Relaxed point defects in W7MoSe16 (P-6m2)

Each is one defect in a periodic cell, named by the atoms that it adds and removes. Nearby atoms may have rearranged, and its site needn't be the most stable one. Unless it was free, the lattice is the bulk crystal's, which may come from another functional.

One Mo vacancy (Mo2Se48W21), relaxed in r2SCAN+rVV10:
71
Lattice="-9.9026 -5.7173 0 9.9026 -5.7173 0 0 0 13.1426" pbc="T T T"
W -1.651 -8.58 0
W 1.651 -8.58 0
W -6.603 -5.72 0.001
W -3.298 -5.722 0
W 0 -5.72 0
W 3.298 -5.722 0
W 6.603 -5.72 -0.001
W -4.953 -2.862 -0.001
W -1.65 -2.864 -0.001
W 1.65 -2.864 0.001
W 4.953 -2.862 0.001
W 0 0 0
Se -3.298 -7.628 1.667
Se 0 -7.627 1.667
Se 3.3 -7.628 1.668
Se -8.252 -4.765 1.667
Se -4.949 -4.768 1.664
Se -1.649 -4.768 1.668
Se 1.648 -4.769 1.667
Se 4.95 -4.77 1.664
Se 8.252 -4.766 1.668
Se -3.301 -1.909 1.661
Se -0.001 -1.907 1.664
Se 3.301 -1.909 1.666
Se 0.012 -11.382 4.935
Se -1.656 -8.64 4.937
Se 1.706 -8.555 4.936
Se -3.258 -5.759 4.935
Se 6.545 -5.759 4.897
Se -6.573 -5.713 4.887
Se -0.049 -5.685 4.936
Se 3.246 -5.738 4.935
Se -4.89 -2.892 4.897
Se 4.944 -2.891 4.888
Se -1.655 -2.795 4.897
Se 1.63 -2.841 4.888
W 3.346 -7.699 6.533
W 8.166 -4.771 6.534
W -1.61 -4.692 6.533
Mo 3.301 -1.909 6.548
W -3.346 -7.699 6.609
W -8.166 -4.771 6.609
W -4.931 -4.78 6.571
W 4.931 -4.78 6.571
W 1.61 -4.692 6.609
Mo -3.301 -1.909 6.595
W 0 -1.886 6.571
Se -0.012 -11.382 8.208
Se -1.706 -8.555 8.207
Se 1.656 -8.64 8.206
Se -6.545 -5.759 8.245
Se 3.258 -5.759 8.208
Se -3.246 -5.738 8.208
Se 0.049 -5.685 8.207
Se 4.89 -2.892 8.245
Se 1.655 -2.795 8.245
Se 6.573 -5.713 8.255
Se -4.944 -2.891 8.255
Se -1.63 -2.841 8.255
Se -3.3 -7.628 11.474
Se 0 -7.627 11.476
Se 3.298 -7.628 11.476
Se -8.252 -4.766 11.474
Se -4.95 -4.77 11.479
Se -1.648 -4.769 11.476
Se 1.649 -4.768 11.474
Se 4.949 -4.768 11.479
Se 8.252 -4.765 11.476
Se -3.301 -1.909 11.477
Se 0.001 -1.907 11.479
Se 3.301 -1.909 11.481
